Relaxed structures from a DFT study of these cases:
- MoCl5 adsorbed on a full inhibitor layer of butylphosphonic acid (bound by BuPO3H2 → PC4H10O3* + ½ H2; 5.6 per nm²) on bare TiN(100)
- the reaction MoCl5 → MoCl4* + Cl* at a full inhibitor layer of butylphosphonic acid (bound by BuPO3H2 → PC4H10O3* + ½ H2; 5.6 per nm²) on bare TiN(100)
- the reaction [C4H9O3P]H* + MoCl5 → [C4H9O3P]MoCl4* + HCl at a full inhibitor layer of butylphosphonic acid (bound by BuPO3H2 → PC4H10O3* + ½ H2; 5.6 per nm²) on bare TiN(100)
- MoCl5 adsorbed on a full inhibitor layer of butylphosphonic acid (bound by BuPO3H2 → PC4H10O3* + ½ H2; 5.6 per nm²), less one molecule per cell, on bare TiN(100)
- the reaction MoCl5 → MoCl4* + Cl* at a full inhibitor layer of butylphosphonic acid (bound by BuPO3H2 → PC4H10O3* + ½ H2; 5.6 per nm²), less one molecule per cell, on bare TiN(100)
- the reaction [C4H9O3P]H* + MoCl5 → [C4H9O3P]MoCl4* + HCl at a full inhibitor layer of butylphosphonic acid (bound by BuPO3H2 → PC4H10O3* + ½ H2; 5.6 per nm²), less one molecule per cell, on bare TiN(100)

They can include metastable forms and reference structures, such as a clean host or a free molecule. Learned potentials proposed many of the starting structures, and made any amorphous part.

A slab (C40H100N80O30P10Ti80), relaxed in r2SCAN+rVV10 with the first 80 atoms held:
340
Lattice="13.3585 0 0 0 13.3585 0 0 0 30" pbc="T T F"
N 0 0 6
N 6.679 0 6
Ti 4.676 0.668 6
Ti 11.355 0.668 6
N 2.672 1.336 6
N 9.351 1.336 6
Ti 0.668 2.004 6
Ti 7.347 2.004 6
N 5.343 2.672 6
N 12.023 2.672 6
Ti 3.34 3.34 6
Ti 10.019 3.34 6
N 1.336 4.008 6
N 8.015 4.008 6
Ti 6.011 4.676 6
Ti 12.691 4.676 6
N 4.008 5.343 6
N 10.687 5.343 6
Ti 2.004 6.011 6
Ti 8.683 6.011 6
N 0 6.679 6
N 6.679 6.679 6
Ti 4.676 7.347 6
Ti 11.355 7.347 6
N 2.672 8.015 6
N 9.351 8.015 6
Ti 0.668 8.683 6
Ti 7.347 8.683 6
N 5.343 9.351 6
N 12.023 9.351 6
Ti 3.34 10.019 6
Ti 10.019 10.019 6
N 1.336 10.687 6
N 8.015 10.687 6
Ti 6.011 11.355 6
Ti 12.691 11.355 6
N 4.008 12.023 6
N 10.687 12.023 6
Ti 2.004 12.691 6
Ti 8.683 12.691 6
Ti 0 0 8.112
Ti 6.679 0 8.112
N 4.676 0.668 8.112
N 11.355 0.668 8.112
Ti 2.672 1.336 8.112
Ti 9.351 1.336 8.112
N 0.668 2.004 8.112
N 7.347 2.004 8.112
Ti 5.343 2.672 8.112
Ti 12.023 2.672 8.112
N 3.34 3.34 8.112
N 10.019 3.34 8.112
Ti 1.336 4.008 8.112
Ti 8.015 4.008 8.112
N 6.011 4.676 8.112
N 12.691 4.676 8.112
Ti 4.008 5.343 8.112
Ti 10.687 5.343 8.112
N 2.004 6.011 8.112
N 8.683 6.011 8.112
Ti 0 6.679 8.112
Ti 6.679 6.679 8.112
N 4.676 7.347 8.112
N 11.355 7.347 8.112
Ti 2.672 8.015 8.112
Ti 9.351 8.015 8.112
N 0.668 8.683 8.112
N 7.347 8.683 8.112
Ti 5.343 9.351 8.112
Ti 12.023 9.351 8.112
N 3.34 10.019 8.112
N 10.019 10.019 8.112
Ti 1.336 10.687 8.112
Ti 8.015 10.687 8.112
N 6.011 11.355 8.112
N 12.691 11.355 8.112
Ti 4.008 12.023 8.112
Ti 10.687 12.023 8.112
N 2.004 12.691 8.112
N 8.683 12.691 8.112
Ti 4.674 0.672 10.228
Ti 11.358 0.666 10.223
Ti 0.668 2.007 10.23
Ti 7.348 2.001 10.222
Ti 3.341 3.337 10.222
Ti 10.018 3.342 10.228
Ti 6.01 4.679 10.228
Ti 12.692 4.672 10.222
Ti 2.003 6.014 10.228
Ti 8.684 6.008 10.221
Ti 4.677 7.345 10.221
Ti 11.354 7.35 10.227
Ti 0.669 8.681 10.221
Ti 7.347 8.687 10.228
Ti 3.339 10.023 10.227
Ti 10.021 10.017 10.221
Ti 6.013 11.353 10.222
Ti 12.691 11.36 10.229
Ti 2.005 12.69 10.222
Ti 8.683 12.695 10.228
N 0.002 0.002 10.258
N 6.678 0 10.256
N 2.671 1.336 10.257
N 9.353 1.337 10.256
N 5.345 2.673 10.256
N 12.022 2.671 10.256
N 1.338 4.009 10.256
N 8.014 4.007 10.255
N 4.007 5.343 10.255
N 10.688 5.344 10.255
N -0.001 6.678 10.254
N 6.681 6.681 10.255
N 2.674 8.017 10.254
N 9.35 8.015 10.254
N 5.343 9.351 10.254
N 12.025 9.353 10.255
N 1.335 10.687 10.254
N 8.017 10.689 10.256
N 4.009 12.025 10.255
N 10.687 12.023 10.255
N 4.668 0.685 12.303
N 11.362 0.652 12.285
N 0.662 2.02 12.31
N 7.353 1.987 12.284
N 3.346 3.324 12.285
N 10.011 3.356 12.304
N 6.004 4.692 12.304
N 12.697 4.658 12.283
N 1.997 6.029 12.304
N 8.689 5.994 12.283
N 4.682 7.332 12.283
N 11.347 7.364 12.302
N 0.674 8.666 12.281
N 7.34 8.7 12.303
N 3.333 10.037 12.301
N 10.026 10.002 12.283
N 6.018 11.339 12.284
N 12.685 11.372 12.305
N 2.011 12.675 12.286
N 8.676 12.708 12.304
Ti 0.004 0.004 12.365
Ti 6.683 0.001 12.377
Ti 2.678 1.337 12.38
Ti 9.349 1.338 12.359
Ti 5.341 2.674 12.361
Ti 12.028 2.672 12.378
Ti 1.336 4.01 12.359
Ti 8.019 4.008 12.376
Ti 4.013 5.345 12.375
Ti 10.685 5.345 12.357
Ti 0.005 6.68 12.374
Ti 6.678 6.682 12.358
Ti 2.671 8.019 12.355
Ti 9.356 8.016 12.374
Ti 5.349 9.353 12.373
Ti 12.022 9.353 12.357
Ti 1.341 10.688 12.373
Ti 8.015 10.69 12.358
Ti 4.006 12.026 12.359
Ti 10.695 12.024 12.374
O 13.177 6.546 14.348
O 9.173 7.885 14.349
O 5.166 9.23 14.349
O 1.163 10.55 14.347
O 10.513 11.897 14.348
O 2.51 1.208 14.363
O 9.545 1.433 14.444
O 11.839 2.542 14.353
O 5.537 2.767 14.447
O 7.832 3.874 14.351
O 1.541 4.11 14.444
O 3.832 5.221 14.351
O 10.883 5.438 14.44
O 6.878 6.778 14.442
O 2.873 8.123 14.438
O 12.225 9.442 14.438
O 8.22 10.786 14.443
O 4.201 12.126 14.443
O 6.494 13.236 14.354
O 0.221 0.098 14.46
P 1.327 0.833 15.24
P 10.652 2.164 15.224
P 6.647 3.494 15.225
P 2.644 4.848 15.223
P 11.993 6.166 15.22
P 7.988 7.505 15.221
P 3.981 8.849 15.221
P 13.336 10.168 15.218
P 9.332 11.511 15.222
P 5.313 12.846 15.227
H 8.922 0.249 15.293
H 4.894 1.579 15.312
H 0.92 2.934 15.287
H 10.251 4.263 15.285
H 6.249 5.595 15.286
H 2.246 6.951 15.268
H 11.594 8.264 15.281
H 7.592 9.605 15.286
H 3.571 10.947 15.288
H 12.951 12.271 15.284
O 4.762 0.787 15.913
O 0.769 2.146 15.893
O 10.099 3.472 15.888
O 6.099 4.805 15.889
O 2.085 6.161 15.871
O 11.439 7.474 15.882
O 7.437 8.813 15.887
O 3.428 10.155 15.891
O 12.783 11.476 15.879
O 8.779 12.815 15.894
H 11.326 0.174 16.291
H 7.301 1.498 16.308
H 12.659 4.172 16.298
H 8.644 5.507 16.295
H 4.635 6.849 16.295
H 0.648 8.172 16.283
H 10.003 9.51 16.275
H 5.969 10.834 16.259
H 3.294 2.868 16.352
H 1.98 12.209 16.361
C 11.191 1.203 16.634
C 7.18 2.533 16.639
C 12.525 5.203 16.633
C 8.519 6.539 16.632
C 4.514 7.882 16.63
C 0.508 9.2 16.626
C 9.875 10.538 16.622
C 5.859 11.861 16.616
C 3.176 3.911 16.654
C 1.826 13.243 16.682
H 12.184 1.602 16.848
H 5.513 8.266 16.847
H 10.872 10.927 16.843
H 6.864 12.235 16.822
H 8.178 2.918 16.858
H 4.176 4.301 16.857
H 0.16 5.598 16.858
H 9.516 6.925 16.855
H 1.499 9.596 16.859
H 2.801 0.287 16.965
H 13.211 13.004 17.498
H 9.326 0.877 17.684
H 5.307 2.236 17.689
H 1.327 3.594 17.734
H 10.648 4.885 17.665
H 6.641 6.239 17.667
H 2.647 7.569 17.679
H 11.988 8.866 17.65
H 8.004 10.222 17.66
H 3.999 11.589 17.711
C 0.834 13.311 17.848
C 10.328 1.253 17.894
C 6.31 2.61 17.895
C 2.311 4.032 17.909
C 11.646 5.266 17.883
C 7.645 6.604 17.884
C 3.645 7.956 17.885
C 12.985 9.244 17.874
C 9.007 10.586 17.879
C 5.027 11.907 17.899
H 2.155 5.09 18.145
H 0.741 0.993 18.179
H 10.218 2.293 18.22
H 6.206 3.656 18.203
H 11.531 6.308 18.198
H 7.545 7.647 18.206
H 3.528 9.002 18.19
H 12.869 10.282 18.205
H 8.907 11.624 18.215
H 4.985 12.938 18.267
H 5.769 9.999 18.533
H 0.404 7.394 18.634
H 9.775 8.724 18.62
H 7.09 0.774 18.691
H 12.444 3.432 18.666
H 8.409 4.752 18.652
H 4.437 6.13 18.687
H 1.62 11.481 18.688
H 11.119 12.765 18.663
H 3.151 2.292 18.843
C 10.938 0.427 19.024
C 6.924 1.804 19.034
C 12.254 4.454 19.02
C 8.245 5.775 19.013
C 4.266 7.159 19.027
C 0.236 8.415 18.999
C 9.613 9.743 18.995
C 5.652 11.004 18.957
C 1.215 12.437 19.045
C 2.967 3.342 19.099
H 1.226 8.813 19.242
H 10.606 10.133 19.241
H 6.665 11.358 19.17
H 11.922 0.835 19.281
H 7.916 2.206 19.264
H 3.953 3.786 19.274
H 13.235 4.87 19.273
H 9.237 6.169 19.259
H 5.256 7.568 19.255
H 3.133 13.353 19.497
H 0.302 12.19 19.599
H 11.751 7.951 20.049
H 7.774 9.265 20.046
C 2.193 13.108 19.996
H 9.086 13.3 20.046
H 5.091 1.349 20.107
H 10.41 3.958 20.052
H 6.398 5.317 20.057
H 2.428 6.721 20.09
H 3.839 10.592 20.074
H 1.163 2.945 20.239
C 10.062 0.381 20.268
C 6.072 1.793 20.295
C 11.383 4.407 20.267
C 7.383 5.742 20.267
C 3.414 7.146 20.288
C 12.738 8.374 20.256
C 8.759 9.692 20.254
C 4.866 10.921 20.255
H 1.768 0.678 20.381
C 2.138 3.422 20.372
H 9.887 1.385 20.664
H 5.906 2.807 20.667
H 1.959 4.46 20.661
H 11.201 5.412 20.659
H 7.229 6.747 20.667
H 3.265 8.158 20.673
H 12.586 9.377 20.663
H 8.604 10.692 20.668
H 4.819 11.892 20.751
H 2.431 12.47 20.848
H 5.326 10.213 20.949
H 13.205 7.766 21.034
H 9.232 9.082 21.027
H 6.551 1.22 21.092
H 11.854 3.822 21.059
H 7.847 5.139 21.051
H 3.883 6.555 21.077
H 10.524 13.145 21.059
H 2.642 2.926 21.205

A slab (C36Cl5H90MoN80O27P9Ti80, net moment 1.8 μB), relaxed in r2SCAN+rVV10 with the first 80 atoms held:
328
Lattice="13.3585 0 0 0 13.3585 0 0 0 30" pbc="T T F"
N 0 0 6
N 6.679 0 6
Ti 4.676 0.668 6
Ti 11.355 0.668 6
N 2.672 1.336 6
N 9.351 1.336 6
Ti 0.668 2.004 6
Ti 7.347 2.004 6
N 5.343 2.672 6
N 12.023 2.672 6
Ti 3.34 3.34 6
Ti 10.019 3.34 6
N 1.336 4.008 6
N 8.015 4.008 6
Ti 6.011 4.676 6
Ti 12.691 4.676 6
N 4.008 5.343 6
N 10.687 5.343 6
Ti 2.004 6.011 6
Ti 8.683 6.011 6
N 0 6.679 6
N 6.679 6.679 6
Ti 4.676 7.347 6
Ti 11.355 7.347 6
N 2.672 8.015 6
N 9.351 8.015 6
Ti 0.668 8.683 6
Ti 7.347 8.683 6
N 5.343 9.351 6
N 12.023 9.351 6
Ti 3.34 10.019 6
Ti 10.019 10.019 6
N 1.336 10.687 6
N 8.015 10.687 6
Ti 6.011 11.355 6
Ti 12.691 11.355 6
N 4.008 12.023 6
N 10.687 12.023 6
Ti 2.004 12.691 6
Ti 8.683 12.691 6
Ti 0 0 8.112
Ti 6.679 0 8.112
N 4.676 0.668 8.112
N 11.355 0.668 8.112
Ti 2.672 1.336 8.112
Ti 9.351 1.336 8.112
N 0.668 2.004 8.112
N 7.347 2.004 8.112
Ti 5.343 2.672 8.112
Ti 12.023 2.672 8.112
N 3.34 3.34 8.112
N 10.019 3.34 8.112
Ti 1.336 4.008 8.112
Ti 8.015 4.008 8.112
N 6.011 4.676 8.112
N 12.691 4.676 8.112
Ti 4.008 5.343 8.112
Ti 10.687 5.343 8.112
N 2.004 6.011 8.112
N 8.683 6.011 8.112
Ti 0 6.679 8.112
Ti 6.679 6.679 8.112
N 4.676 7.347 8.112
N 11.355 7.347 8.112
Ti 2.672 8.015 8.112
Ti 9.351 8.015 8.112
N 0.668 8.683 8.112
N 7.347 8.683 8.112
Ti 5.343 9.351 8.112
Ti 12.023 9.351 8.112
N 3.34 10.019 8.112
N 10.019 10.019 8.112
Ti 1.336 10.687 8.112
Ti 8.015 10.687 8.112
N 6.011 11.355 8.112
N 12.691 11.355 8.112
Ti 4.008 12.023 8.112
Ti 10.687 12.023 8.112
N 2.004 12.691 8.112
N 8.683 12.691 8.112
Ti 4.677 0.677 10.233
Ti 11.355 0.661 10.223
Ti 0.667 2.009 10.229
Ti 7.353 2.007 10.223
Ti 3.339 3.336 10.225
Ti 10.02 3.341 10.222
Ti 6.001 4.657 10.223
Ti 12.686 4.673 10.225
N 10.69 5.344 10.25
Ti 1.994 6.015 10.235
Ti 8.694 5.983 10.211
N 6.679 6.679 10.233
Ti 11.376 7.346 10.22
Ti 4.656 7.35 10.215
N 9.351 8.015 10.234
Ti 0.678 8.682 10.225
Ti 7.333 8.712 10.215
Ti 3.349 10.022 10.236
Ti 10.026 10.038 10.213
Ti 6.015 11.35 10.222
Ti 12.693 11.359 10.226
Ti 2.007 12.688 10.224
Ti 8.678 12.685 10.227
N 0.003 0.003 10.26
N 6.679 0.001 10.26
N 2.671 1.335 10.261
N 9.352 1.334 10.261
N 5.344 2.669 10.262
N 12.022 2.669 10.261
N 1.335 4.01 10.261
N 8.013 4.004 10.252
N 4.002 5.343 10.252
N 0.002 6.679 10.263
N 2.67 8.018 10.263
N 5.34 9.35 10.257
N 12.027 9.353 10.252
N 1.339 10.686 10.261
N 8.017 10.689 10.262
N 4.012 12.026 10.263
N 10.687 12.027 10.259
Ti 6.683 6.678 12.211
Ti 9.345 8.012 12.21
N 11.361 0.648 12.281
N 4.67 0.691 12.304
N 0.657 2.024 12.301
N 7.355 1.991 12.288
N 3.345 3.328 12.291
N 10.008 3.356 12.289
N 6.003 4.701 12.301
N 12.692 4.661 12.287
N 1.992 6.032 12.319
N 8.675 6.026 12.328
N 4.69 7.324 12.28
N 11.33 7.369 12.293
N 0.674 8.666 12.285
N 7.358 8.667 12.337
N 3.343 10.034 12.322
N 10.025 9.991 12.274
N 6.024 11.33 12.28
N 12.684 11.373 12.298
N 2.014 12.674 12.283
N 8.675 12.704 12.299
Ti 6.692 0.002 12.388
Ti 13.356 0.001 12.372
Ti 2.681 1.343 12.394
Ti 9.347 1.341 12.378
Ti 5.354 2.686 12.382
Ti 12.026 2.674 12.397
Ti 1.328 4.017 12.373
Ti 8.023 4.023 12.39
Ti 3.999 5.344 12.35
Ti 10.666 5.347 12.363
Ti 13.351 6.686 12.405
Ti 2.682 8.017 12.383
Ti 5.367 9.338 12.397
Ti 12.023 9.358 12.353
Ti 1.347 10.686 12.391
Ti 8.009 10.663 12.421
Ti 4.009 12.024 12.374
Ti 10.686 12.017 12.403
O 2.476 1.221 14.349
O 11.827 2.53 14.344
O 7.875 3.937 14.343
O 1.15 10.556 14.348
O 10.496 11.852 14.348
O 6.513 13.24 14.336
O 0.198 0.098 14.43
O 9.545 1.416 14.417
O 1.516 4.128 14.44
O 3.809 5.225 14.389
O 10.81 5.404 14.392
O 13.059 6.616 14.36
O 5.252 9.148 14.37
O 12.217 9.471 14.409
O 8.229 10.701 14.395
O 4.223 12.144 14.422
O 5.578 2.842 14.455
O 2.938 8.086 14.453
H 5.168 5.197 15.139
P 1.297 0.829 15.233
P 10.647 2.132 15.23
P 6.652 3.664 15.213
P 11.82 6.257 15.182
H 11.481 8.37 15.159
P 4.041 8.831 15.243
P 13.322 10.177 15.225
H 3.617 10.944 15.226
P 9.298 11.435 15.211
P 5.327 12.872 15.224
H 8.868 0.175 15.263
H 4.975 1.633 15.287
H 0.845 2.92 15.298
H 10.145 4.211 15.303
P 2.591 4.859 15.26
H 2.253 6.97 15.294
H 12.908 12.271 15.292
O 6.032 5.047 15.626
O 11.072 7.566 15.613
O 3.454 10.154 15.824
O 4.777 0.832 15.856
O 0.727 2.13 15.893
O 10.089 3.423 15.907
O 2.032 6.178 15.877
O 12.764 11.478 15.886
O 8.732 12.747 15.857
H 11.287 0.118 16.273
H 7.517 1.849 16.346
H 3.264 2.877 16.338
H 12.603 4.394 16.312
H 0.609 8.161 16.254
H 9.933 9.433 16.294
H 6.019 10.886 16.277
H 1.975 12.197 16.297
H 4.738 6.899 16.459
C 11.161 1.145 16.622
C 0.46 9.182 16.615
C 9.791 10.464 16.621
C 5.835 11.906 16.629
C 1.827 13.225 16.638
C 7.182 2.833 16.697
C 3.12 3.908 16.672
C 12.356 5.407 16.651
C 4.566 7.948 16.706
H 2.816 0.267 16.877
H 12.152 1.526 16.875
H 4.109 4.3 16.933
H 13.308 5.876 16.914
H 5.556 8.364 16.936
H 1.448 9.569 16.881
H 10.77 10.857 16.906
H 6.809 12.323 16.891
H 8.086 3.364 17.008
H 9.259 0.834 17.614
H 5.26 2.303 17.573
H 10.431 5.033 17.605
H 11.93 8.777 17.612
H 7.897 10.027 17.578
H 3.94 11.527 17.618
H 1.204 3.671 17.667
H 2.67 7.645 17.695
H 13.295 12.906 17.656
C 12.905 9.21 17.845
C 8.845 10.516 17.824
C 10.255 1.203 17.855
C 6.231 2.685 17.888
C 2.224 3.969 17.914
C 11.44 5.348 17.875
C 3.645 8.082 17.922
C 4.919 11.943 17.855
C 0.937 13.272 17.884
H 3.477 9.143 18.135
H 12.73 10.248 18.145
H 8.612 11.56 18.058
H 0.833 0.95 18.22
H 10.142 2.241 18.177
H 4.765 12.984 18.155
H 2.18 5.001 18.277
H 11.345 6.342 18.323
H 7.088 0.781 18.369
H 12.238 3.421 18.361
H 6.07 3.659 18.358
H 2.869 2.044 18.617
H 1.699 11.409 18.634
H 11.017 12.712 18.637
H 0.396 7.424 18.687
H 5.764 10.148 18.674
C 6.836 1.711 18.899
C 12.032 4.366 18.884
H 4.479 6.359 18.906
H 9.657 8.803 18.859
C 10.833 0.375 18.996
C 2.772 3.064 19.012
Cl 7.787 6.064 19.011
C 0.182 8.453 19.005
C 5.536 11.166 19.01
C 1.533 12.429 19.006
C 4.227 7.396 19.15
C 9.457 9.862 19.059
H 13.008 4.742 19.212
H 1.154 8.903 19.228
H 11.812 0.78 19.273
H 7.786 2.119 19.26
H 3.782 3.389 19.275
H 10.429 10.328 19.257
H 6.499 11.618 19.266
H 2.522 12.82 19.263
H 5.178 7.871 19.417
H 4.964 1.026 19.762
H 10.159 3.756 19.784
H 3.694 10.641 20.029
H 13.038 11.955 20.033
H 8.952 13.271 19.97
C 5.943 1.389 20.088
H 0.897 2.694 20.052
C 11.149 4.107 20.089
H 2.359 6.882 20.125
H 11.714 7.958 20.08
H 7.624 9.463 20.147
C 9.929 0.333 20.219
C 1.908 3.056 20.263
C 3.284 7.423 20.343
C 12.679 8.435 20.257
C 8.571 9.99 20.288
C 4.659 11.101 20.251
C 0.661 12.382 20.252
H 8.346 11.037 20.505
H 9.763 1.334 20.624
H 3.014 8.446 20.616
H 12.482 9.45 20.614
H 0.503 0.025 20.66
H 6.395 0.615 20.712
H 5.781 2.269 20.708
H 11.584 3.35 20.745
H 1.822 4.061 20.683
H 10.998 5.012 20.676
H 4.468 12.098 20.655
H 2.343 2.418 21.035
Cl 5.428 4.78 20.954
H 5.137 10.509 21.034
H 1.123 11.775 21.033
H 10.363 13.078 21.011
H 13.17 7.891 21.065
H 3.749 6.954 21.208
H 9.05 9.554 21.163
Mo 7.53 5.862 21.274
Cl 9.597 6.942 21.648
Cl 8.295 3.986 22.272
Cl 6.473 7.509 22.402
